Relaxed structures from a DFT study of Ca substituting for Al at the (10-14) twin boundary in corundum Al2O3

They can include metastable forms and reference structures, such as a clean host or a free molecule. Learned potentials proposed many of the starting structures, and made any amorphous part.

A periodic cell (96 Al and 144 O atoms), relaxed in r2SCAN:
240
Lattice="4.7595 6.9977 0 -4.7595 6.9977 0 0 -3.3364 30.8349" pbc="T T T"
Al -1.256 1.971 0.086
Al -1.252 5.469 0.086
Al 3.508 5.469 0.086
Al -1.256 8.968 0.086
O -0.58 3.823 0.49
O -1.927 7.322 0.49
O 2.833 7.322 0.49
O -0.58 10.821 0.49
O 2.016 2.87 0.96
O 0.236 6.37 0.96
O 2.016 9.868 0.96
O 0.236 13.367 0.96
O -0.529 1.843 1.913
O -1.978 5.342 1.913
O 2.782 5.342 1.913
O -0.529 8.841 1.913
Al -1.25 3.666 2.176
Al -1.257 7.164 2.176
Al 3.503 7.164 2.176
Al -1.25 10.663 2.176
Al 1.125 2.303 2.561
Al -3.632 5.802 2.561
Al 1.127 5.802 2.561
Al 1.126 9.301 2.561
O 0.416 4.11 2.867
O -2.922 7.609 2.867
O 1.837 7.609 2.867
O 0.416 11.108 2.867
O -2.183 3.094 3.631
O -0.323 6.593 3.631
O 4.437 6.593 3.631
O -2.183 10.092 3.631
O 0.395 2.123 4.425
O -2.901 5.622 4.425
O 1.859 5.622 4.425
O 0.395 9.121 4.425
Al 1.125 3.935 4.675
Al -3.631 7.434 4.675
Al 1.129 7.434 4.675
Al 1.125 10.933 4.675
Al -1.25 2.548 5.154
Al -1.255 6.047 5.154
Al 3.504 6.047 5.154
Al -1.251 9.546 5.154
O -0.528 4.361 5.406
O -1.978 7.86 5.406
O 2.782 7.86 5.406
O -0.528 11.359 5.406
O 0.204 -0.128 6.186
O -2.709 3.371 6.186
O 2.05 3.371 6.186
O 0.204 6.87 6.186
O -0.525 2.379 6.976
O -1.98 5.878 6.976
O 2.779 5.878 6.976
O -0.525 9.377 6.976
Al -1.254 4.19 7.232
Al -1.252 7.689 7.232
Al 3.508 7.689 7.232
Al -1.254 11.188 7.232
Al 1.128 2.813 7.697
Al -3.634 6.312 7.697
Al 1.126 6.312 7.697
Al 1.128 9.811 7.697
O 0.4 4.624 7.954
O -2.905 8.123 7.954
O 1.854 8.123 7.954
O 0.4 11.622 7.954
O -0.329 0.133 8.743
O -2.176 3.632 8.743
O 2.583 3.632 8.743
O -0.33 7.131 8.743
O 0.402 2.642 9.523
O -2.908 6.141 9.523
O 1.852 6.141 9.523
O 0.402 9.64 9.523
Al 1.129 0.957 9.775
Al -3.635 4.456 9.775
Al 1.125 4.456 9.775
Al 1.129 7.955 9.775
Al -1.251 3.069 10.255
Al -1.254 6.567 10.255
Al 3.505 6.567 10.255
Al -1.251 10.066 10.255
O -0.521 4.881 10.504
O -1.985 8.38 10.504
O 2.775 8.38 10.504
O -0.521 11.878 10.504
O 0.197 0.41 11.298
O -2.702 3.91 11.298
O 2.057 3.909 11.298
O 0.197 7.408 11.298
O -0.542 2.893 12.063
O -1.963 6.392 12.062
O 2.796 6.392 12.063
O -0.542 9.891 12.063
Al -1.254 1.202 12.368
Al -1.252 4.7 12.368
Al 3.508 4.7 12.368
Al -1.254 8.2 12.368
Al 1.123 3.338 12.754
Al -3.629 6.837 12.753
Al 1.131 6.837 12.753
Al 1.123 10.336 12.754
O 1.851 1.662 13.017
O -4.357 5.161 13.017
O 0.402 5.161 13.017
O 1.851 8.659 13.017
O -0.363 0.634 13.969
O -2.143 4.133 13.969
O 2.616 4.133 13.969
O -0.363 7.632 13.969
O 0.454 3.181 14.439
O -2.96 6.679 14.439
O 1.8 6.679 14.439
O 0.454 10.178 14.439
Al 1.124 1.534 14.844
Al -3.631 5.033 14.844
Al 1.128 5.033 14.844
Al 1.124 8.532 14.844
Al -1.084 3.334 15.427
Al -1.422 6.833 15.427
Al 3.337 6.833 15.427
Al -1.085 10.332 15.427
O -2.007 1.635 15.666
O -0.5 5.134 15.666
O 4.259 5.134 15.666
O -2.007 8.633 15.666
O 0.195 2.382 16.567
O -2.703 5.88 16.566
O 2.057 5.88 16.567
O 0.195 9.38 16.567
O -0.526 0.014 17.211
O -1.982 3.513 17.212
O 2.777 3.513 17.212
O -0.526 7.012 17.211
Al -1.242 1.696 17.544
Al -1.267 5.195 17.544
Al 3.493 5.195 17.544
Al -1.242 8.694 17.544
Al 1.134 3.031 17.996
Al -3.642 6.53 17.996
Al 1.117 6.53 17.996
Al 1.134 10.029 17.996
O 1.874 1.226 18.259
O -4.382 4.725 18.26
O 0.377 4.725 18.26
O 1.874 8.224 18.259
O -0.335 2.227 19.072
O -2.174 5.727 19.072
O 2.586 5.726 19.072
O -0.335 9.225 19.072
O 0.388 -0.281 19.814
O -2.897 3.218 19.814
O 1.863 3.218 19.814
O 0.388 6.717 19.814
Al 1.124 1.404 20.088
Al -3.633 4.903 20.088
Al 1.126 4.903 20.088
Al 1.124 8.402 20.088
Al -1.253 2.786 20.569
Al -1.256 6.285 20.569
Al 3.504 6.285 20.569
Al -1.253 9.783 20.569
O -1.989 0.973 20.829
O -0.52 4.472 20.829
O 4.239 4.472 20.829
O -1.989 7.971 20.829
O 0.207 1.963 21.607
O -2.716 5.461 21.607
O 2.043 5.461 21.607
O 0.207 8.96 21.607
O -0.524 -0.541 22.384
O -1.985 2.958 22.384
O 2.774 2.958 22.384
O -0.524 6.457 22.384
Al -1.255 1.145 22.647
Al -1.254 4.644 22.647
Al 3.505 4.644 22.647
Al -1.255 8.143 22.647
Al 1.125 2.522 23.117
Al -3.635 6.021 23.117
Al 1.125 6.021 23.117
Al 1.125 9.52 23.117
O 1.856 0.709 23.381
O -4.365 4.208 23.381
O 0.395 4.208 23.381
O 1.856 7.707 23.381
O -0.336 1.705 24.157
O -2.172 5.204 24.157
O 2.587 5.204 24.157
O -0.337 8.702 24.157
O 0.391 -0.805 24.936
O -2.9 2.694 24.936
O 1.859 2.694 24.936
O 0.391 6.193 24.936
Al 1.124 0.881 25.195
Al -3.633 4.38 25.195
Al 1.127 4.38 25.195
Al 1.124 7.879 25.195
Al -1.253 2.263 25.676
Al -1.256 5.762 25.676
Al 3.504 5.762 25.676
Al -1.253 9.261 25.676
O -1.992 0.449 25.951
O -0.517 3.948 25.951
O 4.243 3.948 25.951
O -1.992 7.447 25.951
O 0.206 1.44 26.692
O -2.715 4.939 26.692
O 2.045 4.939 26.692
O 0.206 8.437 26.692
O -0.506 -1.058 27.505
O -2.003 2.441 27.505
O 2.757 2.441 27.505
O -0.506 5.94 27.505
Al -1.262 0.636 27.768
Al -1.246 4.135 27.768
Al 3.513 4.135 27.768
Al -1.263 7.634 27.768
Al 1.113 1.971 28.22
Al -3.622 5.47 28.22
Al 1.138 5.47 28.22
Al 1.113 8.969 28.22
O 1.854 0.154 28.553
O -4.362 3.653 28.553
O 0.397 3.653 28.553
O 1.854 7.152 28.553
O -0.323 1.285 29.198
O -2.185 4.784 29.198
O 2.575 4.784 29.198
O -0.323 8.283 29.198
O 0.373 -1.467 30.099
O -2.88 2.032 30.099
O 1.879 2.032 30.099
O 0.372 5.53 30.099
Al 0.957 0.333 30.337
Al -3.465 3.832 30.337
Al 1.295 3.832 30.337
Al 0.958 7.331 30.337
